Relaxed crystal structures

SnAsTe3 (R3m), relaxed in optB86b-vdW:
{"group": "R3m", "cell": {"a": 4.174, "c": 29.388}, "sites": [["Sn", "3a", 0, 0, 0], ["As", "3a", 0, 0, 0.2022], ["Te", "3a", 0, 0, 0.3928], ["Te", "3a", 0, 0, 0.5972], ["Te", "3a", 0, 0, 0.8154]]}

InSn2Te3 (P-3m1), relaxed in optB86b-vdW:
{"group": "P-3m1", "cell": {"a": 4.46, "c": 10.946}, "sites": [["In", "1a", 0, 0, 0], ["Sn", "2d", "1/3", "2/3", 0.3308], ["Te", "1b", 0, 0, 0.5], ["Te", "2d", "1/3", "2/3", 0.8352]]}

Ho3SnTe2 (Immm), relaxed in optB86b-vdW:
{"group": "Immm", "cell": {"a": 4.344, "b": 6.095, "c": 12.974}, "sites": [["Ho", "2a", 0, 0, 0], ["Ho", "4i", 0, 0, 0.3419], ["Sn", "2d", 0.5, 0, 0.5], ["Te", "4j", 0.5, 0, 0.1694]]}

Sn5SbTe4 (I4/mmm), relaxed in optB86b-vdW:
{"group": "I4/mmm", "cell": {"a": 4.444, "c": 31.831}, "sites": [["Sn", "2a", 0, 0, 0], ["Sn", "4e", 0, 0, 0.2009], ["Sn", "4e", 0, 0, 0.4025], ["Sb", "2b", 0, 0, 0.5], ["Te", "4e", 0, 0, 0.1002], ["Te", "4e", 0, 0, 0.3001]]}

Sn4SbTe3 (I4/mmm), relaxed in optB86b-vdW:
{"group": "I4/mmm", "cell": {"a": 6.272, "c": 12.679}, "sites": [["Sn", "4c", 0, 0.5, 0], ["Sn", "4e", 0, 0, 0.244], ["Sb", "2a", 0, 0, 0], ["Te", "2b", 0, 0, 0.5], ["Te", "4d", 0, 0.5, 0.25]]}

Sn4SbTe3 (R-3m), relaxed in optB86b-vdW:
{"group": "R-3m", "cell": {"a": 4.436, "c": 43.802}, "sites": [["Sb", "3a", 0, 0, 0], ["Sn", "6c", 0, 0, 0.124], ["Te", "6c", 0, 0, 0.2504], ["Sn", "6c", 0, 0, 0.3717], ["Te", "3b", 0, 0, 0.5]]}

Ho3SnTe2 (C2/m), relaxed in optB86b-vdW:
{"group": "C2/m", "cell": {"a": 7.507, "b": 12.977, "c": 7.497, "beta": 109.47}, "sites": [["Sn", "4g", 0, 0.1679, 0], ["Te", "2b", 0, 0.5, 0], ["Te", "2c", 0, 0, 0.5], ["Te", "4h", 0, 0.663, 0.5], ["Ho", "4i", 0.2356, 0, 0.2366], ["Ho", "8j", 0.2518, 0.3291, 0.2401]]}

SnAsTe3 (R3m), relaxed in optB88-vdW:
{"group": "R3m", "cell": {"a": 4.212, "c": 29.825}, "sites": [["Sn", "3a", 0, 0, 0], ["As", "3a", 0, 0, 0.2025], ["Te", "3a", 0, 0, 0.3917], ["Te", "3a", 0, 0, 0.5972], ["Te", "3a", 0, 0, 0.8165]]}
